Relaxed point defects in MgCdZn2S4 (I-42m)

Each is one defect in a periodic cell, named by the atoms that it adds and removes. Nearby atoms may have rearranged, and its site needn't be the most stable one. Unless it was free, the lattice is the bulk crystal's, which may come from another functional.

S in place of one Mg atom (Cd6Mg5S25Zn12, charge -1, atomic moments summing to 0.6 μB), loosely relaxed in r2SCAN:
48
Lattice="2.775 -8.3249 -5.6295 2.775 8.3249 -5.6295 8.3249 -2.775 5.6295" pbc="T T T"
Zn 5.687 -2.869 -8.349
S 4.145 -4.154 -7.151
S 7.043 -1.445 -7.108
S 4.135 1.437 -7.135
Mg 2.818 2.826 -5.657
Cd 5.477 -5.692 -5.622
Mg 8.338 -2.819 -5.586
Cd 11.217 -0.164 -5.647
Cd 5.573 -0.008 -5.64
S 12.918 -2.836 -5.165
S 4.159 -1.469 -4.165
S 4.185 4.154 -4.155
S 4.101 -7.065 -4.073
S 6.952 -4.185 -4.131
S 9.65 -1.445 -4.076
S 6.995 1.439 -4.127
S 12.35 -4.285 -3.75
Zn 2.823 -5.583 -2.859
Zn 2.788 -0.039 -2.867
Zn 5.585 -8.33 -2.835
Zn 8.297 -5.59 -2.801
Zn 5.557 -2.81 -2.825
Zn 8.329 0.024 -2.815
Zn 5.584 2.803 -2.832
Zn 10.96 -2.737 -2.626
S 1.345 -1.266 -1.626
S 4.22 1.366 -1.578
S 9.798 1.38 -1.551
S 6.928 -6.961 -1.489
S 4.21 -4.214 -1.521
S 6.888 -1.334 -1.537
S 6.925 4.261 -1.545
S 9.656 -4.246 -1.42
Cd 2.718 -2.661 -0.145
Cd 8.365 2.815 -0.07
Mg 5.569 -5.574 -0.045
Mg 11.102 -5.597 -0.006
Mg 5.536 0.027 -0.04
Cd 8.267 -2.737 0.056
S 4.188 -1.338 1.438
S 9.812 -1.311 1.441
S 6.889 1.412 1.431
S 9.769 -6.95 1.493
S 6.867 -4.238 1.487
Zn 5.577 -2.715 2.738
Zn 8.361 0.054 2.691
Zn 8.42 -5.493 2.775
S 7.004 -1.333 3.868

S in place of one Mg atom (Cd6Mg5S25Zn12, charge -3, atomic moments summing to 0.7 μB), loosely relaxed in r2SCAN:
48
Lattice="2.775 -8.3249 -5.6295 2.775 8.3249 -5.6295 8.3249 -2.775 5.6295" pbc="T T T"
Zn 5.449 -2.825 -8.531
Zn 8.677 -0.351 -8.064
S 4.001 -4.148 -7.27
S 3.98 1.47 -7.206
S 7.003 -1.793 -7.066
Cd 5.722 0.105 -5.988
Cd 5.281 -5.673 -5.619
Mg 8.32 -3.026 -5.515
S 3.23 -6.735 -4.745
S 4.177 -1.35 -4.308
S 9.676 -1.505 -4.171
S 6.966 1.434 -4.196
S 4.078 4.086 -4.194
S 6.866 -4.327 -4.05
S 12.592 -4.081 -4.144
Zn 11.11 -2.873 -2.866
Zn 5.466 -2.733 -2.907
Zn 2.707 -0.092 -2.93
Zn 8.358 0.025 -2.931
Zn 5.509 2.736 -2.871
Zn 8.294 -5.751 -2.756
Zn 2.717 -5.398 -2.85
S 4.602 -6.878 -2.414
S 9.696 -4.238 -1.574
S 6.881 -1.304 -1.63
S 1.174 -1.155 -1.601
S 4.096 1.347 -1.575
S 9.72 1.395 -1.596
S 6.88 4.131 -1.568
S 4.093 -3.923 -1.476
S 7.356 -7.178 -1.208
Mg 5.481 -5.715 -0.372
Mg 11.074 -5.552 -0.05
Cd 8.241 -2.802 -0.077
Cd 2.484 -2.572 -0.097
Mg 5.481 0.001 -0.104
Mg 11.022 0.022 -0.078
Cd 8.411 2.846 0.019
Cd 8.897 -8.711 0.176
S 6.732 -4.292 1.271
S 4.141 -1.362 1.419
S 9.707 -1.359 1.385
S 6.857 1.331 1.378
S 9.676 -6.689 1.56
Zn 5.482 -2.849 2.63
Zn 8.197 -0.096 2.728
Zn 8.231 -5.353 2.751
S 6.973 -1.656 3.84

S in place of one Cd atom (Cd5Mg6S25Zn12, charge +4), relaxed in r2SCAN:
48
Lattice="2.775 -8.3249 -5.6295 2.775 8.3249 -5.6295 8.3249 -2.775 5.6295" pbc="T T T"
Zn 5.235 -2.987 -8.626
S 4.073 -4.207 -7.132
S 4.416 1.136 -6.856
S 6.716 -1.156 -6.837
Cd 5.564 -5.565 -5.626
S 5.57 -0.004 -5.608
Mg 2.796 2.758 -5.562
Mg 8.37 -2.743 -5.522
S 4.403 -1.168 -4.372
S 6.72 1.163 -4.372
S 12.521 -4.15 -4.187
S 4.11 -7.011 -4.126
S 7.029 -4.166 -4.128
S 9.822 -1.432 -4.09
S 4.098 4.212 -4.136
Zn 3.086 -5.313 -3.034
Zn 5.727 -8.077 -2.917
Zn 10.96 -3.068 -2.949
Zn 8.366 -5.588 -2.798
Zn 8.292 5.538 -2.804
Zn 5.828 -2.871 -2.715
Zn 2.578 0.253 -2.709
Zn 8.557 -0.269 -2.599
Zn 5.271 2.958 -2.641
S 1.358 -1.337 -1.615
S 9.738 -9.8 -1.545
S 6.947 -6.874 -1.451
S 9.695 -4.201 -1.462
S 4.236 -4.054 -1.54
S 6.907 -1.325 -1.461
S 4.199 1.308 -1.513
S 9.826 1.301 -1.534
S 6.809 4.228 -1.528
Mg 5.484 -5.553 -0.106
Mg 11.126 -5.526 -0.088
Cd 8.272 2.718 -0.082
Cd 8.463 -8.303 -0.014
Cd 2.755 -2.654 -0.019
Cd 8.209 -2.867 0.104
Mg 5.525 -0.012 0.064
S 9.84 -6.829 1.528
S 6.739 -4.321 1.541
S 9.678 -1.323 1.454
S 6.888 1.352 1.507
S 4.145 -1.337 1.586
Zn 8.304 -5.542 2.767
Zn 8.237 -0.033 2.789
Mg 8.329 -2.796 5.561

S in place of one Cd atom (Cd5Mg6S25Zn12, charge +3, atomic moments summing to 0.7 μB), loosely relaxed in r2SCAN:
48
Lattice="2.775 -8.3249 -5.6295 2.775 8.3249 -5.6295 8.3249 -2.775 5.6295" pbc="T T T"
Zn 5.216 -2.968 -8.661
S 4.076 -4.172 -7.133
S 4.406 1.293 -7.062
S 6.865 -1.052 -6.997
S 5.659 0.078 -5.77
Cd 5.589 -5.532 -5.639
Mg 2.809 2.731 -5.573
Mg 8.343 -2.697 -5.525
S 6.752 1.253 -4.527
S 4.137 -6.969 -4.155
S 12.51 -4.117 -4.204
S 7.007 -4.101 -4.121
S 9.823 -1.452 -4.066
S 4.083 4.206 -4.13
S 4.02 -1.548 -3.981
Zn 5.703 -8.093 -2.91
Zn 2.951 -5.463 -2.889
Zn 8.392 -5.507 -2.833
Zn 11.104 -2.952 -2.825
Zn 5.631 -2.797 -2.793
Zn 2.717 0.034 -2.803
Zn 11.081 2.745 -2.822
Zn 8.302 5.56 -2.821
Zn 8.568 -0.311 -2.555
Zn 5.247 2.987 -2.599
S 1.322 -1.36 -1.562
S 9.744 -9.785 -1.55
S 7.001 -6.847 -1.509
S 9.75 -4.186 -1.459
S 4.216 -4.137 -1.507
S 6.89 -1.359 -1.469
S 4.2 1.305 -1.517
S 9.785 1.294 -1.492
S 6.8 4.27 -1.522
Mg 5.585 -5.53 -0.115
Cd 8.247 2.76 -0.077
Cd 8.411 -8.321 -0.027
Mg 11.059 -5.6 -0.014
Cd 2.774 -2.687 -0.019
Mg 5.553 0.008 0.045
Cd 8.254 -2.845 0.094
S 9.737 -1.36 1.497
S 6.908 1.362 1.511
S 9.772 -6.928 1.574
S 6.795 -4.299 1.563
S 4.166 -1.323 1.557
Zn 8.283 -0.036 2.789
Mg 8.346 -2.763 5.571

S in place of one Cd atom (Cd5Mg6S25Zn12, charge +1, atomic moments summing to 0.7 μB), relaxed in r2SCAN:
48
Lattice="2.775 -8.3249 -5.6295 2.775 8.3249 -5.6295 8.3249 -2.775 5.6295" pbc="T T T"
Zn 5.548 -2.744 -8.498
S 4.1 1.477 -7.253
S 4.151 -4.094 -7.169
S 7.009 -1.459 -7.24
Mg 8.323 -2.754 -5.692
Mg 2.857 -2.688 -5.708
Mg 8.238 2.684 -5.701
Cd 5.522 -5.497 -5.582
S 5.557 -0.044 -5.128
S 4.109 -6.986 -4.156
S 12.519 -4.125 -4.167
S 9.691 -1.421 -4.192
S 4.082 4.107 -4.177
S 7.034 -4.104 -4.117
S 4.287 -1.276 -3.984
S 6.798 1.24 -4.011
Zn 5.534 -8.325 -2.855
Zn 2.75 -5.56 -2.891
Zn 11.133 -2.752 -2.865
Zn 8.354 -5.548 -2.796
Zn 8.309 5.546 -2.827
Zn 5.701 -2.879 -2.698
Zn 8.42 -0.161 -2.745
Zn 2.675 0.15 -2.714
Zn 5.381 2.866 -2.738
S 4.183 -4.216 -1.555
S 1.343 -1.362 -1.568
S 9.738 1.337 -1.568
S 6.878 4.172 -1.559
S 9.751 -9.765 -1.544
S 6.887 -6.903 -1.543
S 9.776 -4.158 -1.53
S 4.183 1.366 -1.452
S 6.93 -1.373 -1.442
Mg 11.096 -0.037 -0.068
Cd 8.384 -8.272 -0.024
Cd 2.776 -2.771 -0.015
Mg 5.559 0.005 0.033
Cd 8.311 2.756 -0.019
Cd 8.309 -2.875 0.078
S 9.835 -6.788 1.453
S 6.777 -4.31 1.493
S 4.204 -1.357 1.5
S 9.734 -1.331 1.495
S 6.901 1.35 1.528
Zn 8.312 -5.565 2.758
Zn 8.32 0.016 2.832
Mg 8.321 -2.785 5.592

S in place of one Zn atom (Cd6Mg6S25Zn11, charge +4), relaxed in r2SCAN:
48
Lattice="2.775 -8.3249 -5.6295 2.775 8.3249 -5.6295 8.3249 -2.775 5.6295" pbc="T T T"
Zn 5.539 -2.812 -8.453
Zn 8.584 -0.258 -8.185
S 4.336 1.6 -7.315
S 4.095 -4.15 -7.203
S 6.964 -1.462 -7.138
Cd 5.652 -5.386 -5.739
Mg 2.902 -2.763 -5.692
Mg 13.768 -2.74 -5.669
Cd 11.074 -0.185 -5.671
Mg 8.327 -2.821 -5.618
Cd 5.688 -0.034 -5.562
Mg 8.331 2.644 -5.571
Mg 2.755 2.892 -5.588
Cd 5.364 5.633 -5.537
S 6.997 -4.149 -4.059
S 12.569 -4.133 -4.125
S 4.09 -1.369 -4.148
S 9.64 -1.443 -4.073
S 4.133 4.096 -4.069
S 6.958 1.438 -4.045
S 3.98 -6.738 -3.938
Zn 10.874 -3.069 -3.054
Zn 5.726 -2.548 -3.055
Zn 8.371 -5.607 -2.801
S 2.791 -5.537 -2.806
Zn 8.293 0.003 -2.771
Zn 2.768 0.089 -2.833
Zn 8.304 5.512 -2.846
Zn 5.545 2.78 -2.739
Zn 10.84 3.033 -2.578
S 4.011 -4.33 -1.669
S 9.759 -9.755 -1.6
S 6.942 -6.921 -1.465
S 9.743 -4.255 -1.46
S 1.339 -1.265 -1.517
S 6.866 -1.345 -1.5
S 4.172 1.342 -1.485
S 9.757 1.341 -1.531
S 6.91 4.215 -1.51
Cd 8.331 -2.744 -0.014
Mg 5.543 0.029 0.001
Cd 8.3 2.755 -0.003
S 6.867 -4.204 1.441
S 9.788 -1.337 1.447
S 4.203 -1.376 1.466
S 6.889 1.343 1.504
S 9.935 -7.099 1.681
Zn 8.328 -0.014 2.722

S in place of one Zn atom (Cd6Mg6S25Zn11, charge +2), loosely relaxed in r2SCAN:
48
Lattice="2.775 -8.3249 -5.6295 2.775 8.3249 -5.6295 8.3249 -2.775 5.6295" pbc="T T T"
Zn 5.529 -2.818 -8.412
S 5.604 2.705 -8.441
Zn 8.443 -0.142 -8.349
S 4.328 1.515 -7.2
S 4.094 -4.139 -7.125
S 6.986 -1.484 -7.128
Cd 5.571 -5.52 -5.648
Mg 8.355 -2.801 -5.608
Mg 13.843 -2.766 -5.645
Mg 8.346 2.673 -5.585
Mg 2.764 2.853 -5.608
Cd 5.391 5.619 -5.573
Cd 5.686 -0.072 -5.542
S 6.99 -4.142 -4.095
S 12.572 -4.134 -4.109
S 4.093 -1.412 -4.139
S 9.682 -1.402 -4.115
S 6.98 1.434 -4.054
S 4.123 4.097 -4.076
S 4.247 -7.094 -4.04
Zn 11.028 -2.872 -2.98
Zn 5.642 -2.663 -2.984
Zn 8.358 -5.562 -2.795
Zn 2.769 0.037 -2.822
Zn 8.325 -0.014 -2.781
Zn 5.553 2.778 -2.755
Zn 10.962 2.894 -2.802
Zn 8.307 5.551 -2.786
S 4.034 -4.382 -1.6
S 9.75 -9.739 -1.512
S 6.897 -6.896 -1.527
S 9.766 -4.148 -1.537
S 6.857 -1.362 -1.52
S 1.322 -1.301 -1.539
S 4.187 1.339 -1.501
S 9.755 1.348 -1.52
S 6.912 4.196 -1.49
Cd 8.35 -8.295 0.001
Mg 11.083 -5.515 -0.043
Cd 8.317 -2.764 -0.003
Mg 5.544 0.012 0.004
Cd 8.322 2.749 0.022
S 9.58 -6.667 1.47
S 6.808 -4.147 1.461
S 4.214 -1.396 1.477
S 9.776 -1.34 1.476
S 6.89 1.331 1.531
Zn 8.333 -0.016 2.802

S in place of one Zn atom (Cd6Mg6S25Zn11, charge +3, atomic moments summing to 0.7 μB), loosely relaxed in r2SCAN:
48
Lattice="2.775 -8.3249 -5.6295 2.775 8.3249 -5.6295 8.3249 -2.775 5.6295" pbc="T T T"
Zn 5.537 -2.824 -8.428
S 5.653 2.669 -8.367
Zn 8.459 -0.165 -8.275
S 4.084 -4.141 -7.166
S 4.387 1.489 -7.228
S 6.972 -1.486 -7.125
Cd 5.595 -5.432 -5.687
Mg 2.831 -2.699 -5.719
Cd 11.084 -0.049 -5.689
Mg 8.353 -2.816 -5.622
Mg 2.784 2.842 -5.596
Cd 5.385 5.606 -5.557
Cd 5.708 -0.081 -5.507
Mg 8.355 2.646 -5.537
S 6.996 -4.14 -4.084
S 12.572 -4.145 -4.118
S 4.088 -1.403 -4.115
S 9.662 -1.408 -4.119
S 4.134 4.083 -4.063
S 6.986 1.417 -4.013
S 4.085 -6.911 -3.913
Zn 10.946 -2.959 -3.059
Zn 5.708 -2.595 -3.014
Zn 8.369 -5.579 -2.809
Zn 2.762 0.06 -2.806
Zn 10.992 2.897 -2.76
Zn 8.293 5.535 -2.806
Zn 8.343 -0.017 -2.747
Zn 5.547 2.762 -2.733
S 9.749 -9.74 -1.567
S 4.069 -4.413 -1.586
S 6.892 -6.887 -1.523
S 9.744 -4.164 -1.531
S 1.336 -1.287 -1.512
S 6.865 -1.347 -1.495
S 4.162 1.344 -1.465
S 9.801 1.33 -1.521
S 6.915 4.189 -1.497
Cd 8.318 -2.753 0.004
Mg 5.534 0.017 0.016
Cd 8.337 2.732 -0.013
Mg 11 5.557 -0.047
S 9.526 -6.634 1.339
S 6.842 -4.169 1.472
S 4.182 -1.374 1.486
S 9.784 -1.343 1.469
S 6.892 1.346 1.506
Zn 8.325 -0.009 2.749

S in place of one Zn atom (Cd6Mg6S25Zn11, charge +1, atomic moments summing to 0.7 μB), loosely relaxed in r2SCAN:
48
Lattice="2.775 -8.3249 -5.6295 2.775 8.3249 -5.6295 8.3249 -2.775 5.6295" pbc="T T T"
Zn 5.54 -2.801 -8.479
Zn 8.433 -0.136 -8.335
S 5.922 2.554 -8.257
S 4.069 -4.098 -7.175
S 6.947 -1.454 -7.153
S 3.981 1.281 -7.115
Cd 5.609 -5.414 -5.741
Mg 8.33 -2.773 -5.649
Mg 13.803 -2.759 -5.629
Cd 5.532 -0.026 -5.615
Mg 8.391 2.724 -5.569
Cd 5.495 5.527 -5.646
S 7.001 -4.12 -4.122
S 12.522 -4.12 -4.115
S 4.095 -1.438 -4.105
S 9.639 -1.421 -4.138
S 6.956 1.427 -4.13
S 4.112 4.082 -4.135
S 4.229 -6.941 -4.02
Zn 10.993 -2.842 -2.875
Zn 5.647 -2.67 -2.911
Zn 8.316 -5.586 -2.818
Zn 2.76 0.011 -2.822
Zn 8.327 0.022 -2.832
Zn 5.553 2.766 -2.815
Zn 8.308 5.554 -2.797
S 9.73 -9.731 -1.502
S 6.895 -6.919 -1.514
S 4.366 -4.168 -1.536
S 9.695 -4.218 -1.533
S 1.337 -1.296 -1.478
S 6.905 -1.312 -1.521
S 4.186 1.345 -1.514
S 9.74 1.362 -1.529
S 6.881 4.203 -1.525
Mg 11.068 -5.515 -0.018
Cd 8.319 -2.765 -0.003
Mg 5.543 0.008 -0.009
Mg 11.052 0 -0.016
Cd 8.307 2.769 -0.008
Cd 8.352 -8.295 0.057
S 9.666 -6.75 1.491
S 6.871 -4.16 1.526
S 4.199 -1.379 1.477
S 9.74 -1.343 1.523
S 6.877 1.338 1.505
Zn 8.282 -5.486 2.837
Zn 8.294 -0.013 2.797

Mg in place of one S atom (Cd6Mg7S23Zn12, charge +2), relaxed in r2SCAN:
48
Lattice="2.775 -8.3249 -5.6295 2.775 8.3249 -5.6295 8.3249 -2.775 5.6295" pbc="T T T"
Zn 5.529 -2.806 -8.534
Zn 8.661 -0.502 -8.194
Zn 5.085 3.089 -8.244
S 4.115 -4.131 -7.242
S 4.079 1.392 -7.173
S 6.941 -1.485 -7.145
Cd 5.053 -6.004 -5.792
Mg 2.918 -8.18 -5.642
Mg 8.233 -2.908 -5.624
Cd 11.103 -0.141 -5.57
Cd 5.557 0.016 -5.616
Cd 5.461 5.586 -5.597
Mg 8.297 2.74 -5.53
S 12.643 -4.005 -4.164
S 4.096 -1.463 -4.188
S 4.115 4.082 -4.153
S 6.828 -4.277 -4.143
S 9.579 -1.497 -4.147
S 6.953 1.414 -4.079
Mg 5.227 -5.888 -3.138
Zn 8.426 -5.529 -2.902
Zn 11.073 -2.814 -2.897
Zn 5.577 -2.685 -2.903
Zn 2.793 -0.014 -2.886
Zn 8.317 -0.012 -2.811
Zn 5.529 2.786 -2.792
Zn 11.033 2.831 -2.791
Zn 8.388 5.482 -2.795
S 6.835 -6.927 -1.584
S 4.183 -4.276 -1.587
S 9.754 -4.209 -1.562
S 4.159 1.348 -1.57
S 9.767 -9.732 -1.535
S 6.877 -1.359 -1.542
S 1.364 -1.33 -1.54
S 9.758 1.334 -1.536
S 6.895 4.211 -1.522
Mg 11.121 -5.574 -0.1
Mg 5.545 0.053 -0.086
Cd 8.326 -2.779 -0.049
Mg 11.042 -0.034 0.004
Cd 8.407 2.842 -0.011
S 9.639 -6.805 1.421
S 4.316 -1.436 1.433
S 6.905 1.368 1.425
S 6.9 -4.206 1.477
S 9.719 -1.377 1.499
Zn 8.297 0.023 2.735

Mg in place of one S atom (Cd6Mg7S23Zn12, charge +4), loosely relaxed in r2SCAN:
48
Lattice="2.775 -8.3249 -5.6295 2.775 8.3249 -5.6295 8.3249 -2.775 5.6295" pbc="T T T"
Zn 5.533 -2.738 -8.573
Zn 8.837 -0.519 -8.254
Zn 5.016 3.259 -8.242
S 4.108 -4.067 -7.264
S 6.945 -1.262 -7.184
S 4.282 1.369 -7.172
Mg 6.903 1.334 -7.027
Cd 5.856 -5.305 -6.099
Mg 8.329 -2.775 -5.65
Cd 10.998 -0.031 -5.67
Cd 5.539 5.478 -5.65
Cd 5.345 -0.212 -5.258
S 7.032 1.439 -4.324
S 6.93 -4.162 -4.203
S 12.566 -4.051 -4.178
S 9.666 -1.454 -4.142
S 4.118 4.124 -4.141
S 3.943 -1.645 -4.011
Zn 8.357 -5.516 -2.947
Zn 5.574 -2.848 -2.858
Zn 11.085 -2.811 -2.896
Zn 2.71 0.011 -2.856
Zn 8.348 -0.015 -2.874
Zn 5.61 2.796 -2.927
Zn 11.056 2.808 -2.805
S 4.284 1.284 -1.683
S 9.725 -9.616 -1.591
S 6.735 -6.878 -1.636
S 4.199 -4.407 -1.585
S 9.732 -4.196 -1.606
S 6.88 -1.365 -1.646
S 9.747 1.337 -1.563
S 6.894 4.235 -1.587
S 1.405 -1.393 -1.531
Mg 10.812 5.325 -0.394
Mg 11.057 -5.56 -0.134
Cd 8.395 -2.673 -0.123
Mg 5.631 0.028 -0.118
Mg 11.102 0.004 -0.031
Cd 8.306 2.776 -0.032
Mg 5.789 -5.355 0.143
S 4.339 -1.452 1.328
S 9.591 -6.795 1.359
S 9.787 -1.332 1.467
S 6.877 1.354 1.455
S 7.05 -4.038 1.561
Zn 8.35 0.031 2.682
Zn 5.596 -2.762 2.804

Mg in place of one S atom (Cd6Mg7S23Zn12, charge -2), relaxed in r2SCAN:
48
Lattice="2.775 -8.3249 -5.6295 2.775 8.3249 -5.6295 8.3249 -2.775 5.6295" pbc="T T T"
Zn 7.817 -0.537 -8.975
Zn 5.353 2.485 -8.764
Zn 5.53 -2.693 -8.516
S 4.016 -3.957 -7.334
S 3.956 1.401 -7.056
S 6.931 -1.626 -7
Cd 4.998 -6.004 -6.112
Cd 10.99 -0.056 -5.699
Cd 5.525 -0.012 -5.693
Mg 8.233 -2.996 -5.555
Mg 3.267 -7.935 -5.175
S 12.609 -3.94 -4.17
S 7.036 1.422 -4.21
S 4.149 4.176 -4.158
S 6.808 -4.314 -4.081
S 4.113 -1.468 -4.126
S 9.586 -1.511 -4.136
Mg 5.073 -6.221 -3.378
Zn 5.634 2.804 -2.917
Zn 8.332 -5.547 -2.769
Zn 5.556 -2.779 -2.777
Zn 11.079 -2.793 -2.812
Zn 2.805 -0.032 -2.788
Zn 8.336 0.017 -2.843
S 4.356 1.35 -1.678
S 6.82 -6.866 -1.583
S 4.22 -4.198 -1.512
S 9.74 -4.205 -1.497
S 1.328 -1.273 -1.464
S 6.924 -1.323 -1.532
S 9.74 1.369 -1.505
S 6.925 4.197 -1.517
S 9.848 -9.768 -1.379
Mg 11.076 -5.61 0.017
Mg 5.61 -5.476 -0.004
Cd 2.843 -2.681 -0.027
Cd 8.338 -2.745 0.022
Mg 5.532 0.031 -0.033
Cd 8.401 2.857 0.05
Mg 11.05 0.037 0.055
S 9.58 -6.859 1.461
S 4.419 -1.434 1.534
S 6.881 1.385 1.474
S 6.934 -4.194 1.552
S 9.741 -1.326 1.574
Zn 8.235 0.011 2.842
Zn 8.363 -5.495 2.874
Zn 5.682 -2.76 2.918

Mg in place of one S atom (Cd6Mg7S23Zn12, charge -4), loosely relaxed in r2SCAN:
48
Lattice="2.775 -8.3249 -5.6295 2.775 8.3249 -5.6295 8.3249 -2.775 5.6295" pbc="T T T"
Zn 5.606 1.846 -9.284
Zn 5.49 -2.777 -8.485
S 4.094 -4.102 -7.223
S 6.923 -1.596 -7.114
S 4.047 1.404 -7.101
Cd 5.541 -0.056 -5.753
Mg 2.792 -8.298 -5.59
Cd 4.789 -6.288 -5.618
Mg 2.876 -2.868 -5.558
Mg 8.238 -2.882 -5.623
S 12.4 -4.218 -4.225
S 9.653 -1.47 -4.173
S 7 1.4 -4.2
S 4.11 4.127 -4.2
S 4.188 -1.434 -4.069
S 7.051 -4.069 -3.884
Zn 4.651 -8.275 -3.675
Mg 5.323 -5.764 -2.961
Zn 8.358 0.002 -2.892
Zn 5.532 2.744 -2.915
Zn 8.257 5.555 -2.875
Zn 11.165 -2.764 -2.846
Zn 2.803 0.011 -2.793
Zn 8.47 -5.474 -2.651
Zn 5.655 -2.626 -2.656
S 1.278 -1.351 -1.639
S 9.744 1.346 -1.566
S 4.242 1.39 -1.604
S 6.847 4.161 -1.566
S 7.045 -6.753 -1.366
S 9.903 -4.156 -1.408
S 6.99 -1.177 -1.414
S 4.375 -4.036 -1.348
Cd 8.217 2.68 -0.052
Cd 8.359 -2.768 0.013
Cd 2.706 -2.562 0.035
Mg 11.078 -0.013 -0.032
Mg 5.43 0.076 0.028
Cd 8.498 -8.377 0.056
Mg 5.63 -5.486 0.095
S 9.762 -6.841 1.539
S 4.255 -1.336 1.527
S 9.756 -1.315 1.534
S 6.926 -4.16 1.557
S 6.836 1.335 1.556
Zn 8.353 -5.569 2.737
Zn 8.292 -0.016 2.88
S 6.911 -1.519 4.027

Mg in place of one S atom (Cd6Mg7S23Zn12, charge +3, atomic moments summing to 0.3 μB), relaxed in r2SCAN:
48
Lattice="2.775 -8.3249 -5.6295 2.775 8.3249 -5.6295 8.3249 -2.775 5.6295" pbc="T T T"
Zn 5.533 -2.799 -8.541
Zn 8.656 -0.496 -8.165
Zn 5.055 3.122 -8.176
S 4.052 -4.087 -7.252
S 4.082 1.391 -7.156
S 6.928 -1.486 -7.146
Cd 5.53 -5.552 -5.971
Mg 8.278 -2.856 -5.636
Cd 5.56 0.022 -5.619
Cd 5.437 5.554 -5.557
Cd 11.097 -0.139 -5.547
Mg 8.301 2.745 -5.519
S 4.098 -1.442 -4.186
S 6.879 -4.227 -4.107
S 12.58 -4.046 -4.14
S 9.582 -1.485 -4.126
S 6.968 1.397 -4.089
S 4.096 4.053 -4.125
Mg 5.291 -5.812 -3.106
Zn 8.466 -5.568 -2.853
Zn 11.058 -2.787 -2.863
Zn 5.529 -2.639 -2.863
Zn 2.767 -0.017 -2.904
Zn 8.316 -0.009 -2.797
Zn 5.562 2.759 -2.824
Zn 11.029 2.787 -2.81
Zn 8.332 5.468 -2.829
S 9.706 -9.716 -1.577
S 6.837 -6.922 -1.574
S 4.182 -4.265 -1.576
S 1.396 -1.39 -1.572
S 4.215 1.27 -1.591
S 9.743 -4.196 -1.548
S 6.888 -1.371 -1.536
S 9.755 1.328 -1.526
S 6.879 4.191 -1.522
Mg 10.962 5.409 -0.257
Mg 11.097 -5.535 -0.067
Mg 5.571 0.003 -0.051
Cd 8.313 -2.789 -0.027
Mg 11.033 -0.045 0.009
Cd 8.357 2.788 -0.012
S 9.658 -6.826 1.422
S 4.271 -1.43 1.435
S 6.898 -4.212 1.498
S 9.716 -1.384 1.506
S 6.898 1.339 1.452
Zn 8.306 -0.011 2.729

Mg in place of one S atom (Cd6Mg7S23Zn12, charge +1, atomic moments summing to 0.4 μB), relaxed in r2SCAN:
48
Lattice="2.775 -8.3249 -5.6295 2.775 8.3249 -5.6295 8.3249 -2.775 5.6295" pbc="T T T"
Zn 5.526 -2.778 -8.543
Zn 8.452 -0.327 -8.256
Zn 5.277 2.853 -8.328
S 4.1 -4.075 -7.264
S 6.924 -1.529 -7.108
S 4.026 1.38 -7.131
Cd 4.96 -6.094 -5.936
Mg 2.957 -8.121 -5.653
Mg 8.222 -2.943 -5.612
Cd 11.092 -0.113 -5.576
Cd 5.539 0.004 -5.639
Cd 5.5 5.594 -5.623
Mg 8.329 2.774 -5.549
S 12.652 -3.972 -4.186
S 4.112 -1.475 -4.166
S 4.128 4.108 -4.158
S 6.815 -4.308 -4.125
S 9.57 -1.507 -4.149
S 6.978 1.407 -4.128
Mg 5.182 -5.94 -3.182
Zn 8.41 -5.544 -2.869
Zn 11.073 -2.811 -2.885
Zn 5.582 -2.718 -2.861
Zn 2.803 -0.027 -2.868
Zn 8.314 -0.01 -2.818
Zn 5.558 2.775 -2.837
Zn 11.072 2.794 -2.797
Zn 8.348 5.524 -2.794
S 4.214 1.346 -1.603
S 9.744 -9.723 -1.546
S 6.882 -6.899 -1.538
S 4.21 -4.23 -1.538
S 9.754 -4.212 -1.545
S 6.886 -1.351 -1.527
S 1.355 -1.34 -1.547
S 9.748 1.339 -1.536
S 6.89 4.201 -1.531
Mg 11.111 -5.588 -0.063
Mg 5.534 0.05 -0.064
Cd 8.336 -2.771 -0.025
Mg 11.042 -0.006 0.016
Cd 8.412 2.857 -0.012
S 6.91 1.381 1.424
S 9.703 -6.881 1.481
S 6.908 -4.191 1.512
S 4.25 -1.364 1.487
S 9.734 -1.362 1.519
Zn 8.292 0.033 2.753

Mg in place of one S atom (Cd6Mg7S23Zn12, charge -3, atomic moments summing to 0.5 μB), relaxed in r2SCAN:
48
Lattice="2.775 -8.3249 -5.6295 2.775 8.3249 -5.6295 8.3249 -2.775 5.6295" pbc="T T T"
Zn 7.344 -0.068 -9.212
Zn 5.727 1.896 -9.056
Zn 5.493 -2.779 -8.511
S 4.083 -4.081 -7.246
S 4.055 1.393 -7.163
S 6.912 -1.592 -7.119
Cd 5.533 -0.047 -5.753
Cd 4.76 -6.224 -5.668
Mg 2.862 -2.887 -5.554
Mg 8.234 -2.892 -5.641
S 12.419 -4.163 -4.223
S 9.627 -1.489 -4.171
S 6.983 1.402 -4.199
S 4.116 4.12 -4.207
S 4.177 -1.432 -4.087
S 7.029 -4.097 -3.92
Mg 5.36 -5.708 -2.966
Zn 8.35 0.011 -2.893
Zn 5.523 2.74 -2.899
Zn 11.109 -2.796 -2.83
Zn 2.815 0.016 -2.8
Zn 8.473 -5.477 -2.664
Zn 5.665 -2.601 -2.687
S 1.322 -1.399 -1.662
S 9.724 -9.819 -1.552
S 9.752 1.342 -1.573
S 4.22 1.4 -1.566
S 6.85 4.171 -1.576
S 6.992 -6.74 -1.403
S 9.874 -4.169 -1.388
S 6.986 -1.178 -1.42
S 4.402 -4.003 -1.346
Mg 11.092 -0.017 -0.054
Cd 8.247 2.711 -0.061
Cd 8.368 -8.369 -0.006
Cd 8.342 -2.757 0.029
Cd 2.742 -2.584 0.048
Mg 0.097 -0.018 0.011
Mg 5.442 0.071 0.03
Mg 5.62 -5.464 0.118
S 9.782 -6.984 1.507
S 9.769 -1.311 1.529
S 6.845 1.357 1.537
S 6.943 -4.161 1.583
S 4.215 -1.273 1.576
Zn 8.39 -5.634 2.713
Zn 5.49 -2.737 2.777
Zn 8.29 0.003 2.847
